Relaxed structures from a DFT study of interstitial H in amorphous InGaZnO4 of low density (4.75 g/cm³)

They can include metastable forms and reference structures, such as a clean host or a free molecule. Learned potentials proposed many of the starting structures, and made any amorphous part.

A periodic cell (Ga24HIn24O96Zn24, charge +1), relaxed in r2SCAN:
169
Lattice="13.7735 0 0 0 13.7735 0 0 0 13.7735" pbc="T T T"
In 8.227 4.154 0.014
O 11.76 0.161 0.162
Ga 12.976 1.535 0.155
O 3.54 9.587 0.155
O 2.47 6.972 0.285
O 5.73 7.652 0.398
Ga 2.07 11.023 0.351
O 9.855 5.463 0.604
In 10.616 8.936 0.635
O 0.684 12.376 0.588
O 8.825 2.297 0.741
O 5.406 2.78 0.663
Ga 2.556 5.144 0.664
Zn 4.683 0.996 0.836
Ga 7.53 7.076 0.823
Zn 12.507 12.151 0.81
O 6.832 10.823 0.902
Zn 6.895 12.697 0.907
O 2.83 0.67 1.134
O 12.344 4.88 1.378
O 7.243 5.315 1.543
In 3.957 7.768 1.561
O 8.746 13.397 1.575
O 13.27 2.032 1.897
O 4.01 5.324 1.884
Zn 5.572 4.179 2.003
O 6.024 0.303 2.144
O 1.489 4.529 2.112
Ga 10.893 5.796 2.104
O 2.702 11.533 2.065
O 9.811 10.084 2.241
Ga 13.569 3.842 2.284
O 11.104 7.594 2.26
In 7.851 1.433 2.38
Zn 7.681 9.945 2.359
O 7.721 7.973 2.574
O 11.807 12.594 2.582
O 4.966 9.429 2.797
In 9.871 12.067 2.937
In 2.414 13.541 2.935
Zn 12.728 0.428 3.011
O 6.994 3.169 3.193
Ga 3.93 10.881 3.214
Zn 8.122 4.796 3.258
O 3.132 7.442 3.43
O 10.027 4.957 3.522
Zn 10.063 8.546 3.459
In 2.645 5.437 3.63
Ga 5.265 0.342 3.833
O 3.715 1.345 3.868
O 0.645 13.71 3.862
O 13.031 4.109 4.011
O 8.039 11.079 3.988
O 4.241 12.566 4.024
O 9.466 2.103 4.33
Ga 7.55 7.539 4.367
In 11.132 3.484 4.523
O 6.89 0.614 4.635
O 7.021 5.835 4.555
O 3.995 4.139 4.658
In 4.406 8.528 4.654
O 12.118 1.276 4.774
O 3.341 10.273 4.93
O 9.726 12.953 4.887
Zn 7.641 2.46 5
O 9.126 8.271 5.027
Zn 7.772 12.761 5.069
Ga 3.262 2.542 5.21
Ga 10.427 0.766 5.299
O 1.472 5.74 5.343
O 6.495 8.684 5.53
O 1.462 2.57 5.581
In 0.341 0.774 5.716
In 5.558 4.943 5.751
Zn 3.257 11.911 5.843
In 0.194 4.245 5.941
In 8.275 10.007 5.854
O 4.454 6.983 6.021
O 6.737 3.341 6.33
O 1.942 13.293 6.426
O 11.926 3.797 6.451
Zn 2.702 6.405 6.611
O 4.038 1.809 6.739
O 7.411 11.753 6.698
O 10.27 1.409 7.055
O 4.364 12.655 7.343
Ga 3.225 0.336 7.412
Zn 5.844 2.069 7.396
In 5.893 7.751 7.382
O 13.332 1.428 7.579
O 3.441 4.795 7.626
O 6.894 0.525 7.702
Ga 11.734 2.409 7.653
O 5.974 5.556 7.717
O 9.338 9.841 7.66
Ga 6.135 12.637 7.772
Zn 8.72 0.865 8.03
O 0.602 4.269 8.134
O 7.732 7.409 8.327
O 2.164 7.116 8.369
Zn 0.823 2.321 8.731
O 5.007 8.88 8.838
In 8.652 11.364 8.847
Ga 2.049 5.223 8.88
Ga 4.718 4.646 8.996
Ga 7.283 5.811 9.016
O 2.545 1.075 9.061
Zn 9.106 8.498 9.055
O 5.523 2.9 9.229
O 12.625 6.81 9.216
O 9.522 13.153 9.171
O 6.629 11.74 9.267
O 11.585 3.153 9.357
H 2.169 0.367 9.605
Zn 3.452 8.112 9.614
O 8.307 4.506 9.747
In 0.545 7.889 9.712
O 8.48 1.86 9.824
In 13.061 4.787 9.864
O 3.214 4.335 10.127
Ga 7.127 3.103 10.216
O 5.861 5.585 10.222
In 6.127 9.993 10.235
Zn 4.2 1.715 10.312
O 8.342 9.878 10.355
O 0.33 2.802 10.526
Zn 9.998 3.104 10.468
O 1.143 5.862 10.518
O 2.036 9.05 10.533
Ga 9.312 0.338 10.684
O 9.543 7.4 10.682
O 5.071 0.055 10.755
O 12.946 9.085 10.904
In 11.617 7.437 11.032
Zn 12.432 2.034 11.11
O 10.717 1.22 11.428
O 11.819 5.399 11.409
Zn 8.969 5.684 11.385
O 3.624 7.076 11.379
Ga 2.749 5.376 11.616
O 6.379 8.523 11.735
O 5.146 10.947 11.805
O 6.532 2.719 11.912
Zn 8.384 8.606 11.883
Zn 6.574 0.676 11.963
O 3.517 2.169 12.051
Zn 1.591 2.709 12.081
O 9.559 3.976 12.12
In 5.603 6.56 12.118
Ga 4.517 12.636 12.07
O 8.378 13.743 12.209
In 2.388 8.447 12.522
Ga 4.869 3.22 12.749
O 7.531 5.932 12.741
Ga 12.98 9.505 12.72
O 4.361 4.966 12.755
O 2.824 12.363 12.796
O 0.697 1.148 12.869
O 12.381 2.877 12.88
O 1.774 4.454 12.925
O 11.892 7.961 13.073
In 11.421 4.623 13.243
O 0.931 9.707 13.358
In 5.635 9.723 13.446
O 5.604 13.474 13.38
In 9.822 0.692 13.596
Ga 1.773 13.675 13.609
O 11.837 10.58 13.685
O 8.676 8.348 13.751

A periodic cell (Ga24HIn24O96Zn24, charge +1), relaxed in HSE06:
169
Lattice="13.7735 0 0 0 13.7735 0 0 0 13.7735" pbc="T T T"
O 3.512 9.558 0.149
O 11.719 0.2 0.178
Ga 12.941 1.563 0.229
O 2.436 6.958 0.33
O 5.699 7.645 0.403
Ga 2.016 10.986 0.351
O 8.773 2.38 0.53
O 0.618 12.319 0.546
O 9.966 5.536 0.606
In 10.584 9.002 0.617
O 5.563 2.647 0.672
Ga 2.469 5.146 0.739
Zn 4.549 0.907 0.754
Zn 12.437 12.17 0.809
Ga 7.49 7.18 0.878
O 6.772 10.785 0.889
Zn 6.852 12.646 0.864
O 2.728 0.633 1.132
O 12.393 4.953 1.442
O 7.283 5.373 1.472
O 8.605 13.506 1.467
In 3.925 7.786 1.563
In 7.379 1.614 1.809
Zn 5.589 4.249 1.89
O 3.975 5.26 1.876
O 13.239 2.046 1.966
O 5.859 0.225 2.143
Ga 10.95 5.907 2.126
O 2.618 11.503 2.063
O 1.445 4.53 2.19
O 9.782 10.194 2.207
O 11.123 7.71 2.257
Ga 13.521 3.844 2.386
Zn 7.683 10.006 2.365
O 7.676 8.038 2.591
O 11.726 12.641 2.565
O 4.875 9.432 2.812
In 9.775 12.21 2.901
In 2.361 13.524 2.946
Zn 12.707 0.412 3.111
O 7.019 3.2 3.08
Zn 8.143 4.835 3.214
Ga 3.816 10.857 3.241
O 3.16 7.39 3.431
O 10.028 5.126 3.538
Zn 10.117 8.702 3.463
In 2.645 5.415 3.674
Ga 5.169 0.308 3.866
O 3.643 1.339 3.859
O 0.638 13.649 3.915
O 8.032 11.148 3.985
O 4.119 12.545 4.035
O 12.981 4.141 4.102
Ga 7.575 7.575 4.374
O 7.039 5.868 4.507
O 9.572 2.316 4.577
In 11.062 3.733 4.689
O 3.977 4.129 4.694
In 4.389 8.519 4.662
O 6.682 0.601 4.79
Zn 7.632 2.359 4.816
O 9.645 13.142 4.809
O 12.196 1.184 4.887
O 9.136 8.355 4.994
O 3.289 10.231 4.964
Zn 7.736 12.828 5.071
Ga 3.24 2.523 5.222
Ga 10.468 0.865 5.356
O 1.477 5.717 5.381
O 6.498 8.69 5.534
O 1.445 2.545 5.598
In 5.612 4.913 5.682
In 0.343 0.732 5.776
In 8.246 10.053 5.843
Zn 3.213 11.869 5.892
In 0.22 4.22 6.003
O 4.465 6.982 6.013
O 6.748 3.289 6.182
O 1.925 13.259 6.503
O 11.962 3.834 6.567
Zn 2.723 6.391 6.639
O 4.032 1.779 6.731
O 7.418 11.782 6.697
O 10.353 1.361 7.16
Zn 5.884 2.037 7.283
O 4.38 12.64 7.347
Ga 3.24 0.312 7.433
In 5.899 7.72 7.369
O 13.377 1.427 7.646
O 5.989 5.507 7.639
O 9.322 9.851 7.629
Ga 11.786 2.398 7.727
O 3.438 4.796 7.662
O 6.911 0.526 7.801
Ga 6.147 12.641 7.787
Zn 8.761 0.822 8.045
O 0.644 4.249 8.186
O 7.761 7.352 8.247
O 2.189 7.107 8.397
Zn 0.863 2.302 8.798
O 5.041 8.829 8.849
Ga 2.085 5.209 8.926
Ga 7.279 5.766 8.937
In 8.653 11.331 8.858
Ga 4.741 4.614 8.974
Zn 9.102 8.473 8.994
O 2.582 1.043 9.09
O 5.553 2.881 9.175
O 12.679 6.795 9.219
O 9.558 13.087 9.183
O 6.639 11.703 9.257
O 11.658 3.161 9.428
H 2.223 0.326 9.625
Zn 3.484 8.07 9.65
O 8.277 4.471 9.702
In 0.583 7.867 9.721
O 8.562 1.832 9.83
In 13.127 4.782 9.897
Ga 7.161 3.02 10.141
O 5.836 5.67 10.124
O 3.266 4.28 10.151
In 6.127 9.973 10.231
Zn 4.227 1.713 10.322
O 8.323 9.828 10.323
Zn 10.059 3.041 10.519
O 1.217 5.843 10.547
O 0.392 2.79 10.592
O 9.599 7.409 10.622
O 2.066 9.005 10.568
Ga 9.383 0.292 10.676
O 5.024 13.768 10.721
O 12.979 9.081 10.895
In 11.654 7.45 11.011
Zn 12.498 2.029 11.19
Zn 8.991 5.685 11.239
O 10.752 1.204 11.438
O 3.648 7.039 11.448
O 12.055 5.486 11.498
Ga 2.842 5.319 11.646
O 6.374 8.521 11.746
O 6.537 2.594 11.811
O 5.116 10.92 11.786
Zn 6.585 0.553 11.863
Zn 8.386 8.552 11.859
Ga 4.465 12.599 12.043
O 3.585 2.111 12.118
Zn 1.65 2.664 12.139
O 9.705 4.096 12.067
In 5.649 6.536 12.076
O 8.404 13.691 12.164
In 2.362 8.397 12.543
O 7.584 5.949 12.617
Ga 4.985 3.15 12.737
O 4.51 4.891 12.721
Ga 12.956 9.522 12.705
O 2.786 12.345 12.801
O 0.646 1.151 12.914
O 12.353 2.895 12.947
O 1.87 4.418 12.959
O 11.832 8.017 13.049
In 11.544 4.713 13.271
O 5.579 13.451 13.338
O 0.905 9.658 13.365
In 5.591 9.699 13.421
In 9.794 0.694 13.576
O 11.803 10.611 13.639
Ga 1.687 13.624 13.601
In 8.385 4.325 13.717
O 8.659 8.363 13.751

A periodic cell (Ga24HIn24O96Zn24, charge +1), relaxed in r2SCAN:
169
Lattice="13.7735 0 0 0 13.7735 0 0 0 13.7735" pbc="T T T"
Ga 12.927 1.472 0.006
O 8.684 8.328 0.027
In 9.776 0.527 0.147
O 3.567 9.604 0.2
O 2.489 7.008 0.251
Ga 2.095 11.053 0.392
O 9.814 5.42 0.455
O 5.726 7.654 0.453
Ga 2.601 5.168 0.595
In 10.636 8.926 0.648
O 0.692 12.41 0.595
O 8.798 2.257 0.831
O 5.246 2.81 0.782
Zn 12.524 12.17 0.76
Zn 4.69 0.983 0.925
Ga 7.501 7.024 0.859
O 6.887 10.809 0.952
Zn 6.844 12.677 1.029
O 2.825 0.664 1.137
O 12.309 4.808 1.26
O 7.238 5.243 1.564
In 3.946 7.78 1.597
O 13.207 2.022 1.744
O 8.715 13.353 1.759
O 4.007 5.391 1.881
O 1.506 4.533 2.028
Ga 10.853 5.738 1.968
Zn 5.523 4.181 2.116
O 2.686 11.523 2.128
O 6.039 0.302 2.238
Ga 13.59 3.825 2.167
O 11.086 7.522 2.219
O 9.855 10.039 2.303
Zn 7.713 9.897 2.399
In 7.845 1.449 2.524
O 11.724 12.739 2.457
O 7.734 7.926 2.619
O 4.984 9.453 2.857
In 2.413 13.551 2.944
Zn 12.76 0.486 2.963
In 9.907 12.003 3.021
O 6.934 3.17 3.299
Zn 8.1 4.773 3.28
Ga 3.927 10.891 3.284
O 10.024 4.902 3.408
O 3.144 7.464 3.478
Zn 10.088 8.443 3.471
In 2.63 5.444 3.583
O 3.717 1.381 3.769
Ga 5.248 0.371 3.925
O 13.092 4.088 3.902
O 0.628 13.741 3.851
O 8.064 11.061 4.033
O 4.234 12.589 4.066
O 9.418 2.086 4.287
In 11.181 3.475 4.397
Ga 7.58 7.511 4.422
O 4.033 4.16 4.59
O 7.056 5.81 4.639
O 6.88 0.62 4.745
O 12.111 1.34 4.688
In 4.434 8.537 4.71
O 9.762 12.942 4.947
O 3.387 10.292 5.014
Zn 7.639 2.496 5.091
O 9.16 8.265 5.053
Zn 7.784 12.754 5.057
Ga 10.452 0.792 5.232
Ga 3.309 2.549 5.155
O 1.49 5.763 5.303
O 1.511 2.602 5.516
O 6.549 8.669 5.6
In 0.388 0.815 5.715
In 5.527 4.933 5.803
In 0.221 4.251 5.883
In 8.291 10.001 5.891
Zn 3.284 11.965 5.896
O 4.521 6.981 6.064
O 11.934 3.851 6.309
O 6.76 3.381 6.428
O 1.988 13.363 6.397
O 4.205 1.698 6.53
Zn 2.738 6.403 6.563
O 7.472 11.811 6.745
O 10.321 1.434 6.999
In 6.008 7.684 7.442
O 4.381 12.729 7.377
Ga 3.211 0.438 7.475
O 13.352 1.542 7.526
Zn 5.858 2.068 7.454
Ga 11.77 2.522 7.577
O 3.47 4.751 7.561
O 9.269 9.775 7.723
Zn 8.883 0.6 7.844
O 5.948 5.535 7.82
Ga 6.132 12.648 7.797
O 6.981 0.54 7.89
O 0.634 4.327 8.071
O 2.21 7.142 8.321
O 7.856 7.199 8.368
Zn 0.961 2.294 8.729
Ga 2.074 5.257 8.815
O 5.096 8.824 8.864
In 8.608 11.318 8.892
O 2.597 1.291 8.951
Ga 4.714 4.539 8.973
Ga 7.433 5.551 8.956
O 11.598 3.481 9.141
Zn 9.069 8.435 9.134
O 12.645 6.922 9.203
O 9.454 13.115 9.226
O 5.428 2.813 9.28
O 6.588 11.712 9.28
H 7.212 0.989 9.443
O 8.301 4.018 9.389
Zn 3.487 8.098 9.571
In 0.59 7.96 9.694
In 13.095 4.882 9.768
O 3.23 4.456 10.1
O 7.677 1.409 10.225
Zn 9.983 3.412 10.232
Zn 3.96 1.538 10.293
O 6.123 5.211 10.343
In 6.086 9.995 10.296
Ga 6.899 3.258 10.407
O 8.302 9.857 10.395
O 0.291 2.9 10.471
O 1.153 5.943 10.474
O 2.116 9.076 10.518
O 10.589 1.547 10.582
Ga 9.274 0.368 10.733
O 9.594 7.466 10.809
O 5.088 0.076 10.856
Zn 12.36 2.135 10.86
O 13.016 9.117 10.945
In 11.692 7.465 11.057
O 3.689 7.083 11.338
O 11.821 5.403 11.37
Ga 2.705 5.435 11.59
Zn 9.103 5.919 11.786
O 6.364 8.498 11.77
O 5.201 10.965 11.897
Zn 6.644 0.725 12.003
Zn 1.557 2.741 12.008
O 9.418 4.041 11.996
Zn 8.36 8.687 11.961
O 3.473 2.199 12.053
In 5.606 6.517 12.114
Ga 4.561 12.659 12.146
O 6.557 2.886 12.192
O 8.551 13.739 12.346
In 2.45 8.497 12.513
O 12.125 2.691 12.723
O 0.707 1.164 12.822
Ga 4.771 3.22 12.843
O 4.291 4.991 12.801
Ga 13.027 9.513 12.762
O 1.724 4.495 12.879
O 7.481 5.972 12.854
O 2.871 12.366 12.868
In 11.381 4.51 13.145
O 11.938 7.967 13.099
O 0.979 9.735 13.375
O 5.678 13.514 13.443
In 5.66 9.707 13.515
Ga 1.782 13.705 13.59
O 11.731 0.068 13.664
In 8.085 4.029 13.719
O 11.855 10.566 13.719

A periodic cell (Ga24HIn24O96Zn24, charge +1), relaxed in HSE06:
169
Lattice="13.7735 0 0 0 13.7735 0 0 0 13.7735" pbc="T T T"
Ga 12.911 1.484 0.032
O 8.706 8.33 0.026
In 9.754 0.53 0.149
O 3.562 9.602 0.191
O 2.482 7.018 0.26
Ga 2.075 11.049 0.387
O 9.846 5.403 0.467
O 5.719 7.662 0.456
Ga 2.55 5.187 0.631
In 10.65 8.925 0.65
O 0.67 12.394 0.564
O 8.761 2.251 0.807
O 5.239 2.797 0.753
Zn 12.5 12.169 0.754
Zn 4.662 0.977 0.892
Ga 7.495 7.044 0.852
O 6.875 10.789 0.942
Zn 6.824 12.658 1.007
O 2.805 0.635 1.143
O 12.329 4.825 1.271
O 7.251 5.25 1.538
In 3.94 7.781 1.594
O 13.195 2.029 1.766
O 8.7 13.366 1.759
O 3.984 5.372 1.875
Zn 5.533 4.195 2.047
Ga 10.874 5.747 1.98
O 1.48 4.55 2.063
O 2.641 11.515 2.131
O 5.996 0.279 2.214
Ga 13.572 3.825 2.203
O 11.099 7.532 2.22
O 9.887 10.057 2.301
Zn 7.765 9.903 2.373
In 7.77 1.441 2.466
O 11.725 12.739 2.464
O 7.725 7.934 2.61
O 4.925 9.45 2.863
Zn 12.766 0.481 3
In 9.916 12.023 3.029
In 2.405 13.547 2.952
O 6.959 3.17 3.266
Zn 8.11 4.784 3.261
Ga 3.866 10.877 3.293
O 10.036 4.926 3.417
O 3.158 7.439 3.471
Zn 10.146 8.48 3.49
In 2.632 5.436 3.601
O 3.71 1.368 3.79
Ga 5.229 0.345 3.909
O 13.069 4.088 3.932
O 0.644 13.738 3.874
O 8.101 11.063 4.027
O 4.199 12.575 4.062
O 9.469 2.134 4.349
In 11.165 3.513 4.447
Ga 7.591 7.522 4.409
O 4.015 4.16 4.625
O 7.064 5.822 4.622
O 6.88 0.611 4.682
O 12.143 1.322 4.733
In 4.416 8.534 4.707
O 9.769 12.975 4.937
O 9.164 8.281 5.039
O 3.357 10.273 5.024
Zn 7.648 2.485 5.057
Zn 7.801 12.76 5.051
Ga 3.302 2.539 5.173
Ga 10.475 0.811 5.26
O 1.488 5.753 5.312
O 1.501 2.594 5.528
O 6.554 8.663 5.597
In 0.386 0.807 5.736
In 5.546 4.936 5.775
In 0.228 4.247 5.902
In 8.284 10.002 5.88
Zn 3.254 11.942 5.921
O 4.524 6.992 6.057
O 11.949 3.853 6.34
O 6.739 3.363 6.384
O 1.963 13.342 6.431
O 4.179 1.685 6.553
Zn 2.737 6.407 6.575
O 7.456 11.801 6.718
O 10.34 1.423 7.035
Zn 5.857 2.06 7.438
In 6.007 7.68 7.432
O 4.38 12.716 7.377
Ga 3.199 0.414 7.49
O 13.357 1.535 7.547
Ga 11.783 2.519 7.603
O 3.46 4.779 7.583
O 9.264 9.787 7.705
O 5.951 5.53 7.787
Ga 6.134 12.636 7.784
O 6.987 0.526 7.869
Zn 8.897 0.584 7.869
O 0.64 4.333 8.091
O 2.197 7.156 8.33
O 7.854 7.188 8.345
Zn 0.958 2.282 8.757
Ga 2.074 5.271 8.836
Ga 7.431 5.539 8.919
O 5.115 8.799 8.875
In 8.608 11.303 8.891
O 2.589 1.261 8.966
Ga 4.716 4.546 8.965
Zn 9.072 8.425 9.108
O 11.614 3.482 9.165
O 12.66 6.918 9.214
O 6.593 11.679 9.25
O 9.45 13.087 9.245
O 5.43 2.822 9.262
H 7.22 0.981 9.43
O 8.3 4.017 9.381
Zn 3.48 8.112 9.574
In 0.592 7.958 9.699
In 13.109 4.883 9.781
O 3.247 4.48 10.106
O 7.685 1.399 10.204
Zn 9.979 3.402 10.229
Zn 3.955 1.525 10.298
O 6.134 5.224 10.31
In 6.091 9.987 10.294
Ga 6.896 3.256 10.385
O 8.296 9.846 10.375
O 0.291 2.904 10.492
O 1.167 5.95 10.489
O 2.103 9.07 10.532
O 10.586 1.538 10.584
Ga 9.278 0.358 10.736
O 5.08 0.059 10.85
O 9.618 7.478 10.796
Zn 12.358 2.137 10.887
O 13.012 9.12 10.937
In 11.705 7.47 11.053
O 11.868 5.425 11.393
O 3.699 7.106 11.356
Ga 2.74 5.446 11.603
Zn 9.115 5.936 11.775
O 6.375 8.506 11.779
O 5.195 10.952 11.885
Zn 6.634 0.723 11.986
O 3.482 2.21 12.048
Zn 1.561 2.742 12.028
O 9.445 4.068 11.991
Zn 8.373 8.692 11.956
In 5.627 6.524 12.09
Ga 4.551 12.644 12.135
O 6.559 2.881 12.16
O 8.552 13.739 12.344
In 2.448 8.498 12.517
O 12.115 2.702 12.746
Ga 13.023 9.519 12.749
Ga 4.785 3.235 12.819
O 4.34 5.004 12.764
O 7.496 5.986 12.845
O 0.695 1.175 12.855
O 1.765 4.502 12.89
O 2.862 12.366 12.867
O 11.938 7.979 13.089
In 11.418 4.536 13.152
O 0.973 9.723 13.371
O 5.667 13.502 13.423
In 5.644 9.702 13.508
Ga 1.761 13.692 13.591
O 11.704 0.093 13.687
In 8.137 4.056 13.71
O 11.844 10.563 13.701

A periodic cell (Ga24HIn24O96Zn24, charge -1), relaxed in r2SCAN:
169
Lattice="13.7735 0 0 0 13.7735 0 0 0 13.7735" pbc="T T T"
O 11.752 0.18 0.176
Ga 12.965 1.561 0.172
O 3.525 9.621 0.172
Ga 2.081 11.068 0.303
O 2.484 7.004 0.367
O 5.717 7.673 0.458
O 0.675 12.4 0.541
O 9.876 5.454 0.612
In 10.623 8.955 0.619
O 8.82 2.312 0.738
O 5.404 2.809 0.672
Ga 2.613 5.17 0.702
Zn 4.671 1.026 0.846
Ga 7.524 7.097 0.843
Zn 12.507 12.17 0.797
Zn 6.876 12.707 0.914
O 6.804 10.832 0.958
O 2.803 0.735 1.087
O 12.403 4.913 1.359
O 7.266 5.322 1.544
O 8.755 13.403 1.569
In 3.964 7.804 1.677
O 13.269 2.065 1.907
O 4.059 5.39 1.943
Zn 5.59 4.192 2.033
O 2.785 11.659 1.954
O 6.027 0.319 2.131
Ga 10.943 5.809 2.091
O 1.552 4.535 2.152
O 11.133 7.612 2.235
O 9.829 10.103 2.223
Ga 13.619 3.876 2.295
In 7.851 1.431 2.381
Zn 7.686 9.952 2.397
O 7.749 7.981 2.582
O 11.822 12.602 2.581
O 4.886 9.425 2.935
In 9.879 12.082 2.942
In 2.436 13.595 2.902
Zn 12.749 0.436 3.02
O 7.03 3.177 3.2
Zn 8.192 4.787 3.233
Ga 3.875 10.926 3.191
Zn 10.072 8.552 3.434
O 10.096 4.955 3.501
O 3.012 7.503 3.489
O 3.748 1.367 3.747
In 2.701 5.463 3.696
Ga 5.289 0.344 3.839
O 0.672 13.74 3.848
O 13.075 4.131 4.022
O 8.082 11.094 3.996
O 4.293 12.574 4.039
O 9.506 2.128 4.343
Ga 7.564 7.53 4.384
In 11.183 3.491 4.524
O 6.954 0.62 4.58
O 4.062 4.097 4.621
O 7.173 5.79 4.573
O 12.143 1.283 4.781
O 2.969 10.43 4.755
In 4.122 8.656 4.853
O 9.754 12.974 4.896
Zn 7.674 2.467 5.012
O 9.178 8.273 5.011
Zn 7.801 12.764 5.095
Ga 3.307 2.51 5.156
Ga 10.449 0.788 5.316
O 1.507 5.729 5.399
O 1.505 2.576 5.527
O 6.558 8.663 5.501
In 0.372 0.796 5.728
In 5.65 4.922 5.717
O 4.524 6.769 5.813
Zn 3.189 11.954 5.833
In 8.257 9.969 5.86
In 0.24 4.226 5.978
O 6.814 3.338 6.376
O 1.931 13.347 6.441
O 4.169 1.653 6.537
O 11.948 3.807 6.455
Zn 2.826 6.315 6.645
H 4.249 9.129 6.67
O 7.406 11.745 6.7
O 10.287 1.416 7.074
In 5.726 7.829 7.301
O 4.318 12.646 7.344
Zn 5.83 2.076 7.409
Ga 3.199 0.385 7.488
O 13.357 1.466 7.589
O 6.892 0.508 7.672
Ga 11.766 2.42 7.665
O 3.392 4.688 7.659
O 5.884 5.572 7.734
O 9.341 9.857 7.665
Ga 6.087 12.633 7.746
Zn 8.703 0.889 8.019
O 0.582 4.247 8.164
O 7.634 7.459 8.264
O 2.2 7.068 8.39
Zn 0.948 2.213 8.799
In 8.605 11.378 8.824
Ga 2.032 5.182 8.906
O 2.614 1.254 8.974
Ga 4.698 4.611 9.007
Ga 7.198 5.877 8.997
Zn 9.02 8.502 9.031
O 5.072 8.72 9.045
O 5.526 2.901 9.221
O 12.624 6.806 9.199
O 6.582 11.723 9.243
O 9.48 13.165 9.174
O 11.559 3.164 9.362
O 8.271 4.571 9.716
In 0.549 7.862 9.714
Zn 3.435 8.076 9.67
O 8.459 1.9 9.817
In 13.057 4.766 9.857
Ga 7.095 3.159 10.204
O 3.21 4.363 10.178
Zn 3.983 1.601 10.277
O 5.841 5.562 10.265
In 6.125 9.996 10.278
O 8.329 9.898 10.364
O 0.301 2.83 10.547
Zn 9.969 3.132 10.45
O 1.123 5.862 10.547
O 2.013 9.017 10.576
Ga 9.273 0.368 10.675
O 9.521 7.417 10.658
O 5.094 0.093 10.777
O 12.928 9.1 10.868
In 11.599 7.448 10.995
Zn 12.418 2.037 11.114
Zn 8.918 5.7 11.346
O 10.699 1.216 11.421
O 11.829 5.42 11.402
O 3.604 7.076 11.454
Ga 2.727 5.387 11.653
O 6.386 8.537 11.806
O 5.168 10.975 11.846
O 6.558 2.788 11.935
Zn 8.385 8.614 11.889
Zn 6.552 0.742 11.972
O 3.51 2.181 12.071
Zn 1.588 2.737 12.082
O 9.548 4.011 12.099
In 5.589 6.57 12.146
Ga 4.526 12.666 12.066
O 8.354 0.007 12.211
In 2.374 8.436 12.582
Ga 4.865 3.232 12.743
Ga 12.974 9.528 12.681
O 4.345 4.979 12.822
O 7.527 5.96 12.752
O 2.818 12.397 12.759
O 0.666 1.185 12.867
O 12.308 2.868 12.892
O 1.77 4.476 12.979
O 11.885 7.983 13.041
In 11.425 4.651 13.231
O 0.916 9.734 13.349
O 5.601 13.502 13.39
In 5.62 9.732 13.483
In 9.82 0.718 13.581
Ga 1.765 13.71 13.571
O 11.834 10.604 13.654
In 8.218 4.165 13.768
O 8.687 8.355 13.755
